Relaxed surfaces of ZnSAlP (R3m)

Miller indices refer to the conventional cell with roughly a = 3.8 Å, c = 37.5 Å. A slab's termination, or an adsorbate's site, needn't be the most stable one. Unless it was free, the lattice is the bulk crystal's, which may come from another functional.

A (11-20) slab (12 Al, 12 P, 12 S and 12 Zn atoms), relaxed in r2SCAN:
48
Lattice="6.666 0 0 2.222 12.5323 0 0 0 23.5616" pbc="T T F"
P 2.161 5.527 6.748
P 4.376 8.669 6.756
S 6.703 2.274 6.911
S 6.683 11.666 6.907
Zn 6.441 0.15 7.449
Zn 2.015 3.344 7.425
Al 4.167 6.408 7.389
Al 6.394 9.506 7.408
Zn 5.612 3.084 8.815
Al 1.201 6.172 8.782
Al 3.424 9.343 8.787
Zn 5.604 12.494 8.819
S 3.4 2.235 8.93
P 5.63 5.422 8.89
P 7.862 8.582 8.919
S 3.402 11.652 8.953
S 6.722 2.241 10.799
P 2.273 5.439 10.78
Al 4.512 6.179 10.842
P 4.503 8.6 10.774
S 6.727 11.659 10.789
Zn 2.282 3.097 10.868
Al 6.735 9.342 10.858
Zn 2.281 12.496 10.887
Zn 5.615 3.097 12.694
Al 1.179 6.179 12.72
Al 3.402 9.342 12.704
Zn 5.614 12.496 12.675
S 3.389 2.241 12.763
P 5.606 5.439 12.781
P 7.836 8.6 12.788
S 3.394 11.659 12.772
S 6.733 2.235 14.632
P 4.529 8.582 14.642
S 6.735 11.652 14.609
Zn 2.279 3.084 14.746
P 2.296 5.422 14.672
Zn 2.271 12.494 14.743
Al 4.534 6.172 14.779
Al 6.757 9.343 14.775
Zn 3.108 0.15 16.113
Zn 5.348 3.344 16.136
Al 7.5 6.408 16.173
Al 3.061 9.506 16.154
S 3.37 2.274 16.651
S 3.35 11.666 16.655
P 5.494 5.527 16.813
P 7.709 8.669 16.805

A (1 0 -1 16) slab (12 Al, 12 P, 12 S and 12 Zn atoms), relaxed in r2SCAN with the first 16 atoms held:
48
Lattice="3.8486 0 0 0 21.7497 0 0 0 23.6224" pbc="T T F"
Zn 1.924 2.682 10.829
Zn 1.924 8.117 10.833
P 0 12.187 10.844
P 0 17.648 10.811
Al 1.924 18.989 10.837
S 0 1.297 10.866
S 0 6.717 10.891
Al 1.924 13.532 10.864
Zn 0 5.407 12.749
P 1.924 20.372 12.732
S 1.924 4.021 12.787
S 1.924 9.441 12.811
Zn 0 10.841 12.754
P 1.924 14.912 12.764
Al 0 16.256 12.785
Al 0 21.713 12.757
P 0 6.608 6.764
P 0 12.016 6.784
S 0 1.291 6.963
S 0 17.561 6.959
Al 1.924 7.717 7.389
Al 1.924 13.106 7.372
Zn 1.924 2.392 7.502
Zn 1.924 18.623 7.482
Zn 0 0.017 8.85
Zn 0 5.52 8.804
P 1.924 9.464 8.927
Al 0 10.824 8.866
P 1.924 14.919 8.861
Al 0 16.24 8.883
S 1.924 4.063 9.02
S 1.924 20.38 8.95
P 0 1.392 14.646
Al 1.924 2.745 14.744
S 0 6.784 14.679
S 0 12.16 14.716
Zn 1.924 13.568 14.741
P 0 17.642 14.702
Zn 1.924 8.246 14.757
Al 1.924 18.973 14.778
Al 0 5.099 16.132
Zn 0 10.466 16.196
Zn 0 15.852 16.201
Al 0 21.358 16.185
P 1.924 4.002 16.736
S 1.924 14.766 16.739
S 1.924 9.36 16.751
P 1.924 20.276 16.779

A (11-23) slab (12 Al, 12 P, 12 S and 12 Zn atoms), relaxed in r2SCAN with the first 18 atoms held:
48
Lattice="6.666 0 0 -1.111 12.6792 0 0 0 24.9974" pbc="T T F"
Zn 2.222 1.925 10.419
P 2.222 4.235 10.774
Al 4.444 4.985 10.889
P 4.444 7.372 11.256
Al 0 8.115 11.37
S 0 10.402 11.721
Zn 2.222 11.221 11.847
S 3.333 0.79 12.192
Zn 5.555 1.633 12.321
P 5.555 3.943 12.676
Al 1.111 4.693 12.791
P 1.111 7.08 13.158
Al 3.333 7.823 13.272
S 3.333 10.11 13.623
Zn 5.555 10.929 13.749
S 0 0.498 14.094
Zn 2.222 1.341 14.223
P 2.222 3.651 14.578
P 2.099 4.838 6.772
P 4.321 8.045 7.273
Al 3.999 5.706 7.502
S -0.04 10.945 7.869
Al -0.316 8.717 8.029
S 3.222 1.362 8.362
Zn 1.933 11.853 8.537
P 5.565 4.552 8.85
Al 1.201 5.194 8.809
Zn 5.187 2.297 8.946
P 1.141 7.586 9.399
Al 3.364 8.365 9.362
S 3.353 10.639 9.883
Zn 5.546 11.503 9.852
S -0.012 1.063 10.316
Al 4.491 4.342 14.752
P 4.48 6.757 15.049
Al 0.056 7.468 15.238
S -0.008 9.812 15.527
Zn 2.247 10.53 15.632
S 3.464 0.169 15.914
Zn 5.691 1.317 16.1
Al 0.771 4.428 16.215
P 5.423 3.485 16.743
Al 2.997 7.406 16.662
Zn 5.174 10.524 17.119
Zn 1.758 0.189 17.203
P 0.97 6.547 17.197
S 3.214 9.49 17.507
S 5.376 12.584 18.027

A (1 0 -1 10) slab (10 Al, 10 P, 10 S and 10 Zn atoms), relaxed in r2SCAN with the first 16 atoms held:
40
Lattice="3.8486 0 0 0 16.7479 0 0 0 25.5184" pbc="T T F"
P 0 14.943 10.738
S 1.924 6.548 10.756
Zn 0 7.906 11.037
Al 1.924 16.247 11.066
P 0 3.517 11.958
S 1.924 11.818 12.023
Al 1.924 4.817 12.291
Zn 0 13.194 12.288
P 1.924 0.406 13.232
S 0 8.759 13.25
Zn 1.924 10.117 13.531
Al 0 1.71 13.56
P 1.924 5.728 14.452
S 0 14.029 14.517
Al 0 7.028 14.785
Zn 1.924 15.405 14.782
P 0 15.823 6.732
S 1.924 7.396 7.006
Al 1.924 16.713 7.595
Zn 0 8.273 7.769
S 0 4.302 8.198
P 1.924 12.841 8.301
Zn 1.924 5.558 8.402
Al 0 14.139 8.412
P 1.924 1.326 9.51
S 0 9.67 9.592
Al 0 2.658 9.714
Zn 1.924 11.068 9.727
S 1.924 10.985 15.73
P 0 2.658 15.752
Al 1.924 3.965 16.125
Zn 0 12.351 16.071
Zn 0 0.671 16.834
P 0 7.985 17.013
S 1.924 16.193 17.143
Al 1.924 9.277 17.204
Al 0 5.882 18.046
Zn 1.924 14.097 18.041
S 0 12.955 18.325
P 1.924 4.697 18.402
